Relaxed structures from a DFT study of W at the Σ7 (21-30)[0001] symmetric tilt grain boundary in hcp Ru

They can include metastable forms and reference structures, such as a clean host or a free molecule. Learned potentials proposed many of the starting structures, and made any amorphous part.

A slab (Ru107W, net moment 5.3 μB), relaxed in r2SCAN with the first 16 atoms held:
108
Lattice="4.2623 7.1544 0 -4.2623 7.1544 0 0 0 36.46" pbc="T T F"
Ru 1.067 2.347 16.278
Ru 1.067 9.502 16.278
Ru -1.064 6.462 17.182
Ru 3.198 6.462 17.182
Ru 1.067 4.999 17.436
Ru 1.067 12.153 17.436
Ru -1.064 8.826 17.639
Ru 3.198 8.826 17.639
Ru 1.067 2.718 18.807
Ru -1.064 4.32 18.838
Ru 1.067 9.873 18.807
Ru -1.064 11.473 18.838
Ru -3.195 7.293 19.244
Ru 1.067 7.293 19.244
Ru -1.064 8.841 20.022
Ru 3.198 8.842 20.022
Ru -1.064 4.431 6.487
Ru -1.064 11.574 6.48
Ru 1.053 2.882 6.752
Ru 1.082 10.036 6.752
Ru -1.064 6.937 7.314
Ru 3.198 6.942 7.308
Ru -3.191 5.442 7.553
Ru 1.063 5.442 7.553
Ru -1.064 2.338 8.13
Ru -1.064 9.497 8.115
Ru -3.196 8.002 8.424
Ru 1.068 8.002 8.424
Ru -1.064 4.936 9.02
W -1.064 12.091 9.011
Ru 1.06 3.405 9.298
Ru 1.074 10.559 9.298
Ru -1.064 7.48 9.885
Ru 3.198 7.483 9.884
Ru -3.189 5.957 10.221
Ru 1.061 5.957 10.221
Ru -1.064 2.886 10.811
Ru -1.064 10.029 10.808
Ru -3.194 8.496 11.064
Ru 1.066 8.496 11.064
Ru -1.064 5.427 11.726
Ru 3.198 5.433 11.733
Ru 1.069 3.91 11.989
Ru 1.065 11.065 11.989
Ru -1.064 7.972 12.537
Ru 3.198 7.978 12.537
Ru -3.196 6.452 12.909
Ru 1.068 6.452 12.909
Ru -1.064 3.387 13.448
Ru -1.064 10.538 13.449
Ru 1.068 1.851 13.681
Ru 1.066 9.005 13.681
Ru -1.064 5.93 14.389
Ru 3.198 5.931 14.392
Ru 1.067 4.404 14.684
Ru 1.067 11.558 14.684
Ru -1.064 8.485 15.117
Ru 3.198 8.49 15.116
Ru -3.196 6.971 15.551
Ru 1.067 6.971 15.551
Ru -1.064 3.915 16.169
Ru -1.064 11.069 16.17
Ru 1.067 4.814 20.317
Ru 1.067 11.969 20.317
Ru -1.064 6.302 20.597
Ru 3.198 6.302 20.597
Ru 1.067 2.236 21.374
Ru 1.067 9.39 21.374
Ru -1.064 3.785 21.547
Ru -1.064 10.939 21.547
Ru -3.195 6.845 22.092
Ru 1.067 6.845 22.092
Ru -1.064 8.362 22.531
Ru 3.198 8.362 22.531
Ru 1.067 4.296 23.026
Ru 1.067 11.45 23.026
Ru -1.064 5.835 23.305
Ru 3.198 5.835 23.305
Ru -3.195 8.877 23.977
Ru 1.067 8.877 23.977
Ru -1.064 3.266 24.227
Ru -1.064 10.42 24.227
Ru -3.195 6.338 24.78
Ru 1.067 6.338 24.78
Ru -1.064 7.86 25.15
Ru 3.198 7.86 25.15
Ru 1.067 3.783 25.695
Ru 1.067 10.938 25.695
Ru -1.064 5.309 25.962
Ru -1.064 12.463 25.962
Ru -3.196 8.409 26.614
Ru 1.067 8.409 26.614
Ru -1.064 2.785 26.909
Ru -1.064 9.939 26.909
Ru -3.195 5.826 27.438
Ru 1.067 5.826 27.438
Ru -1.064 7.34 27.794
Ru 3.198 7.34 27.795
Ru 1.067 3.287 28.35
Ru 1.067 10.441 28.35
Ru -1.064 4.813 28.644
Ru -1.064 11.966 28.642
Ru -3.195 7.732 29.194
Ru 1.066 7.732 29.194
Ru -1.064 2.219 29.444
Ru -1.064 9.374 29.444
Ru -3.199 5.501 29.958
Ru 1.069 5.501 29.959

A slab (Ru107W, net moment 5.1 μB), relaxed in r2SCAN with the first 16 atoms held:
108
Lattice="4.2623 7.1544 0 -4.2623 7.1544 0 0 0 36.46" pbc="T T F"
Ru 1.067 2.347 16.278
Ru 1.067 9.502 16.278
Ru -1.064 6.462 17.182
Ru 3.198 6.462 17.182
Ru 1.067 4.999 17.436
Ru 1.067 12.153 17.436
Ru -1.064 8.826 17.639
Ru 3.198 8.826 17.639
Ru 1.067 2.718 18.807
Ru -1.064 4.32 18.838
Ru 1.067 9.873 18.807
Ru -1.064 11.473 18.838
Ru -3.195 7.293 19.244
Ru 1.067 7.293 19.244
Ru -1.064 8.841 20.022
Ru 3.198 8.842 20.022
Ru -1.064 4.442 6.504
Ru -1.064 11.597 6.504
Ru 1.067 2.882 6.757
Ru 1.067 10.036 6.757
Ru -1.064 6.93 7.323
Ru 3.198 6.93 7.323
Ru -3.195 5.443 7.581
Ru 1.067 5.443 7.581
Ru -1.064 2.341 8.143
Ru -1.064 9.495 8.143
Ru -3.195 8.003 8.432
Ru 1.067 8.003 8.432
Ru -1.064 4.934 9.028
Ru -1.064 12.088 9.028
Ru 1.067 3.41 9.304
Ru 1.067 10.564 9.304
Ru -1.064 7.469 9.899
Ru 3.198 7.469 9.899
Ru -3.195 5.951 10.222
Ru 1.067 5.951 10.222
Ru -1.064 2.875 10.799
Ru -1.064 10.029 10.799
Ru -3.195 8.493 11.066
Ru 1.067 8.493 11.066
Ru -1.064 5.438 11.723
Ru 3.198 5.438 11.723
Ru 1.067 3.908 11.99
Ru 1.067 11.062 11.99
Ru -1.064 7.978 12.538
Ru 3.198 7.978 12.538
Ru -3.195 6.455 12.911
Ru 1.067 6.455 12.911
Ru -1.064 3.386 13.45
Ru -1.064 10.541 13.45
Ru 1.067 1.853 13.683
Ru 1.067 9.008 13.683
Ru -1.064 5.928 14.391
Ru 3.198 5.928 14.391
Ru 1.067 4.403 14.684
Ru 1.067 11.557 14.684
Ru -1.064 8.488 15.117
Ru 3.198 8.488 15.117
Ru -3.195 6.971 15.552
Ru 1.067 6.971 15.552
Ru -1.064 3.916 16.168
Ru -1.064 11.07 16.168
Ru 1.066 4.814 20.315
Ru 1.067 11.969 20.316
Ru -1.064 6.301 20.589
Ru 3.198 6.302 20.592
Ru 1.067 2.239 21.372
Ru 1.067 9.393 21.372
Ru -1.064 3.784 21.547
Ru -1.064 10.941 21.546
Ru -3.195 6.846 22.09
Ru 1.067 6.846 22.089
Ru -1.064 8.367 22.526
Ru 3.198 8.366 22.532
Ru 1.067 4.295 23.027
Ru 1.067 11.45 23.027
Ru -1.064 5.834 23.31
Ru 3.198 5.837 23.308
Ru -3.195 8.876 23.977
Ru 1.066 8.876 23.977
Ru -1.064 3.264 24.228
Ru -1.064 10.418 24.228
Ru -3.191 6.342 24.782
Ru 1.062 6.341 24.782
Ru -1.064 7.853 25.139
Ru 3.198 7.851 25.141
Ru 1.067 3.786 25.695
Ru 1.067 10.94 25.695
Ru -1.064 12.469 25.948
Ru -1.064 5.313 25.961
Ru -3.197 8.411 26.612
Ru 1.069 8.411 26.612
Ru -1.064 2.791 26.918
Ru -1.064 9.949 26.921
Ru -3.213 5.813 27.45
Ru 1.084 5.813 27.45
Ru 3.198 7.333 27.781
W -1.064 7.376 27.853
Ru 1.071 3.284 28.354
Ru 1.062 10.438 28.354
Ru -1.064 4.794 28.643
Ru -1.064 11.973 28.659
Ru -3.213 7.741 29.229
Ru 1.084 7.741 29.229
Ru -1.064 2.227 29.437
Ru -1.064 9.37 29.469
Ru -3.199 5.483 29.965
Ru 1.07 5.483 29.965

A slab (Ru107W, net moment 3.9 μB), relaxed in r2SCAN with the first 16 atoms held:
108
Lattice="4.2623 7.1544 0 -4.2623 7.1544 0 0 0 36.46" pbc="T T F"
Ru 1.067 2.347 16.278
Ru 1.067 9.502 16.278
Ru -1.064 6.462 17.182
Ru 3.198 6.462 17.182
Ru 1.067 4.999 17.436
Ru 1.067 12.153 17.436
Ru -1.064 8.826 17.639
Ru 3.198 8.826 17.639
Ru 1.067 2.718 18.807
Ru -1.064 4.32 18.838
Ru 1.067 9.873 18.807
Ru -1.064 11.473 18.838
Ru -3.195 7.293 19.244
Ru 1.067 7.293 19.244
Ru -1.064 8.841 20.022
Ru 3.198 8.842 20.022
Ru -1.064 4.443 6.503
Ru -1.064 11.597 6.503
Ru 1.067 2.882 6.757
Ru 1.067 10.037 6.757
Ru -1.064 6.93 7.323
Ru 3.198 6.93 7.323
Ru -3.195 5.443 7.581
Ru 1.067 5.443 7.581
Ru -1.064 2.341 8.143
Ru -1.064 9.495 8.143
Ru -3.195 8.003 8.432
Ru 1.067 8.003 8.432
Ru -1.064 4.934 9.028
Ru -1.064 12.088 9.028
Ru 1.067 3.41 9.303
Ru 1.067 10.565 9.303
Ru -1.064 7.469 9.899
Ru 3.198 7.469 9.899
Ru -3.195 5.951 10.221
Ru 1.067 5.951 10.221
Ru -1.064 2.875 10.799
Ru -1.064 10.03 10.799
Ru -3.195 8.494 11.066
Ru 1.067 8.494 11.066
Ru -1.064 5.438 11.723
Ru 3.198 5.438 11.723
Ru 1.067 3.908 11.99
Ru 1.067 11.062 11.99
Ru -1.064 7.978 12.538
Ru 3.198 7.978 12.538
Ru -3.195 6.455 12.91
Ru 1.067 6.455 12.91
Ru -1.064 3.386 13.45
Ru -1.064 10.541 13.45
Ru 1.067 1.853 13.683
Ru 1.067 9.008 13.683
Ru -1.064 5.928 14.391
Ru 3.198 5.928 14.391
Ru 1.067 4.403 14.684
Ru 1.067 11.557 14.684
Ru -1.064 8.488 15.116
Ru 3.198 8.488 15.116
Ru -3.195 6.971 15.552
Ru 1.067 6.971 15.552
Ru -1.064 3.916 16.168
Ru -1.064 11.07 16.167
Ru 1.068 4.813 20.318
Ru 1.066 11.968 20.318
Ru -1.064 6.302 20.595
Ru 3.198 6.301 20.596
Ru 1.066 2.235 21.374
Ru 1.068 9.39 21.374
Ru -1.064 3.783 21.549
Ru -1.064 10.938 21.552
Ru -3.195 6.844 22.09
Ru 1.066 6.844 22.09
Ru -1.064 8.359 22.528
Ru 3.198 8.361 22.529
Ru 1.065 4.295 23.027
Ru 1.068 11.45 23.027
Ru -1.064 5.834 23.305
Ru 3.198 5.836 23.311
Ru -3.195 8.88 23.976
Ru 1.066 8.88 23.976
Ru -1.064 3.267 24.233
Ru -1.064 10.423 24.213
Ru -3.195 6.338 24.787
Ru 1.066 6.338 24.787
Ru -1.064 7.859 25.146
Ru 3.198 7.864 25.144
Ru 1.07 3.783 25.697
Ru 1.064 10.937 25.697
Ru -1.064 5.302 25.959
Ru -1.064 12.46 25.966
Ru -3.202 8.407 26.613
Ru 1.074 8.407 26.613
Ru -1.064 2.775 26.922
Ru -1.064 9.927 26.892
Ru -3.2 5.826 27.443
Ru 1.072 5.825 27.443
Ru -1.064 7.337 27.791
Ru 3.198 7.353 27.774
Ru 1.088 3.276 28.384
Ru 1.046 10.431 28.383
Ru -1.064 4.812 28.651
Ru -1.064 11.987 28.699
Ru -3.209 7.751 29.214
Ru 1.08 7.751 29.214
W -1.064 9.333 29.377
Ru -1.064 2.234 29.459
Ru -3.176 5.513 29.972
Ru 1.048 5.513 29.972

A slab (Ru107W, net moment 4.8 μB), relaxed in r2SCAN with the first 16 atoms held:
108
Lattice="4.2623 7.1544 0 -4.2623 7.1544 0 0 0 36.46" pbc="T T F"
Ru 1.067 2.347 16.278
Ru 1.067 9.502 16.278
Ru -1.064 6.462 17.182
Ru 3.198 6.462 17.182
Ru 1.067 4.999 17.436
Ru 1.067 12.153 17.436
Ru -1.064 8.826 17.639
Ru 3.198 8.826 17.639
Ru 1.067 2.718 18.807
Ru -1.064 4.32 18.838
Ru 1.067 9.873 18.807
Ru -1.064 11.473 18.838
Ru -3.195 7.293 19.244
Ru 1.067 7.293 19.244
Ru -1.064 8.841 20.022
Ru 3.198 8.842 20.022
Ru -1.064 4.445 6.504
Ru -1.064 11.593 6.48
Ru 1.066 2.875 6.719
Ru 1.068 10.03 6.719
Ru -1.064 6.919 7.31
Ru 3.198 6.935 7.317
Ru -3.193 5.44 7.572
Ru 1.065 5.44 7.572
Ru -1.064 2.337 8.144
W -1.064 9.548 8.09
Ru -3.205 7.995 8.435
Ru 1.077 7.995 8.435
Ru -1.064 4.94 9.019
Ru -1.064 12.099 9.021
Ru 1.064 3.413 9.302
Ru 1.07 10.568 9.302
Ru -1.064 7.473 9.91
Ru 3.198 7.479 9.905
Ru -3.194 5.953 10.219
Ru 1.066 5.952 10.219
Ru -1.064 2.869 10.802
Ru -1.064 10.02 10.802
Ru -3.193 8.494 11.063
Ru 1.065 8.494 11.063
Ru -1.064 5.437 11.721
Ru 3.198 5.438 11.719
Ru 1.069 3.905 11.988
Ru 1.065 11.06 11.988
Ru -1.064 7.978 12.534
Ru 3.198 7.979 12.538
Ru -3.196 6.453 12.908
Ru 1.068 6.453 12.908
Ru -1.064 3.389 13.449
Ru -1.064 10.545 13.458
Ru 1.068 1.855 13.684
Ru 1.066 9.01 13.684
Ru -1.064 5.928 14.389
Ru 3.198 5.929 14.392
Ru 1.067 4.404 14.684
Ru 1.067 11.559 14.684
Ru -1.064 8.486 15.118
Ru 3.198 8.487 15.116
Ru -3.194 6.97 15.552
Ru 1.066 6.97 15.552
Ru -1.064 3.915 16.165
Ru -1.064 11.07 16.162
Ru 1.067 4.814 20.316
Ru 1.067 11.969 20.316
Ru -1.064 6.302 20.596
Ru 3.198 6.302 20.596
Ru 1.067 2.236 21.374
Ru 1.067 9.39 21.374
Ru -1.064 3.785 21.546
Ru -1.064 10.939 21.547
Ru -3.196 6.845 22.091
Ru 1.067 6.845 22.091
Ru -1.064 8.362 22.531
Ru 3.198 8.362 22.531
Ru 1.067 4.296 23.026
Ru 1.067 11.45 23.026
Ru -1.064 5.835 23.305
Ru 3.198 5.835 23.305
Ru -3.196 8.877 23.977
Ru 1.067 8.877 23.977
Ru -1.064 3.266 24.227
Ru -1.064 10.42 24.227
Ru -3.195 6.339 24.78
Ru 1.067 6.339 24.78
Ru -1.064 7.86 25.15
Ru 3.198 7.86 25.15
Ru 1.067 3.784 25.695
Ru 1.067 10.938 25.695
Ru -1.064 5.309 25.961
Ru -1.064 12.464 25.961
Ru -3.195 8.409 26.614
Ru 1.067 8.409 26.614
Ru -1.064 2.785 26.908
Ru -1.064 9.939 26.909
Ru -3.195 5.826 27.437
Ru 1.067 5.826 27.437
Ru -1.064 7.34 27.794
Ru 3.198 7.34 27.794
Ru 1.067 3.287 28.35
Ru 1.067 10.441 28.35
Ru -1.064 4.813 28.643
Ru -1.064 11.967 28.643
Ru -3.195 7.732 29.193
Ru 1.067 7.732 29.193
Ru -1.064 2.22 29.443
Ru -1.064 9.374 29.443
Ru -3.196 5.501 29.958
Ru 1.067 5.501 29.958

A slab (Ru107W, net moment 5.1 μB), relaxed in r2SCAN with the first 16 atoms held:
108
Lattice="4.2623 7.1544 0 -4.2623 7.1544 0 0 0 36.46" pbc="T T F"
Ru 1.067 2.347 16.278
Ru 1.067 9.502 16.278
Ru -1.064 6.462 17.182
Ru 3.198 6.462 17.182
Ru 1.067 4.999 17.436
Ru 1.067 12.153 17.436
Ru -1.064 8.826 17.639
Ru 3.198 8.826 17.639
Ru 1.067 2.718 18.807
Ru -1.064 4.32 18.838
Ru 1.067 9.873 18.807
Ru -1.064 11.473 18.838
Ru -3.195 7.293 19.244
Ru 1.067 7.293 19.244
Ru -1.064 8.841 20.022
Ru 3.198 8.842 20.022
Ru -1.071 4.443 6.492
Ru -1.058 11.598 6.492
Ru 1.067 2.877 6.739
Ru 1.067 10.046 6.732
Ru -1.067 6.932 7.308
Ru 3.201 6.932 7.308
Ru 1.067 5.44 7.547
Ru -3.195 5.444 7.552
Ru -1.073 2.342 8.122
Ru -1.056 9.496 8.122
Ru -3.195 7.989 8.428
Ru 1.067 8.001 8.439
Ru -1.072 4.941 9.016
Ru -1.057 12.096 9.016
W 1.067 3.416 9.282
Ru 1.067 10.562 9.298
Ru -1.064 7.473 9.891
Ru 3.198 7.473 9.891
Ru -3.195 5.954 10.226
Ru 1.067 5.963 10.226
Ru -1.065 2.881 10.8
Ru -1.063 10.035 10.8
Ru -3.195 8.481 11.064
Ru 1.067 8.495 11.061
Ru -1.063 5.439 11.72
Ru 3.197 5.439 11.72
Ru 1.067 3.923 12.002
Ru 1.067 11.07 11.989
Ru -1.064 7.98 12.537
Ru 3.197 7.981 12.537
Ru -3.195 6.455 12.912
Ru 1.067 6.457 12.906
Ru -1.064 3.387 13.449
Ru -1.065 10.542 13.449
Ru 1.067 1.853 13.681
Ru 1.067 9.012 13.681
Ru -1.064 5.93 14.391
Ru 3.198 5.93 14.391
Ru 1.067 4.403 14.686
Ru 1.067 11.56 14.681
Ru -1.063 8.489 15.114
Ru 3.197 8.489 15.114
Ru -3.195 6.971 15.552
Ru 1.067 6.972 15.551
Ru -1.065 3.917 16.168
Ru -1.064 11.072 16.168
Ru 1.067 4.814 20.317
Ru 1.067 11.969 20.317
Ru -1.064 6.302 20.596
Ru 3.198 6.302 20.596
Ru 1.067 2.236 21.374
Ru 1.067 9.39 21.374
Ru -1.064 3.785 21.547
Ru -1.064 10.939 21.547
Ru -3.195 6.845 22.092
Ru 1.067 6.845 22.091
Ru -1.064 8.362 22.531
Ru 3.198 8.362 22.531
Ru 1.067 4.296 23.026
Ru 1.067 11.45 23.026
Ru -1.064 5.835 23.305
Ru 3.198 5.835 23.305
Ru -3.195 8.877 23.977
Ru 1.067 8.877 23.977
Ru -1.064 3.266 24.227
Ru -1.064 10.42 24.227
Ru -3.196 6.338 24.78
Ru 1.067 6.338 24.78
Ru -1.064 7.86 25.15
Ru 3.198 7.86 25.15
Ru 1.067 3.783 25.695
Ru 1.067 10.938 25.695
Ru -1.064 5.309 25.962
Ru -1.064 12.463 25.962
Ru -3.196 8.409 26.614
Ru 1.067 8.409 26.614
Ru -1.064 2.784 26.909
Ru -1.064 9.939 26.909
Ru -3.195 5.826 27.438
Ru 1.067 5.826 27.438
Ru -1.064 7.34 27.795
Ru 3.198 7.34 27.795
Ru 1.067 3.287 28.35
Ru 1.067 10.441 28.35
Ru -1.064 4.813 28.642
Ru -1.064 11.967 28.642
Ru -3.195 7.732 29.194
Ru 1.067 7.732 29.194
Ru -1.064 2.22 29.444
Ru -1.065 9.374 29.444
Ru -3.195 5.501 29.959
Ru 1.067 5.501 29.959
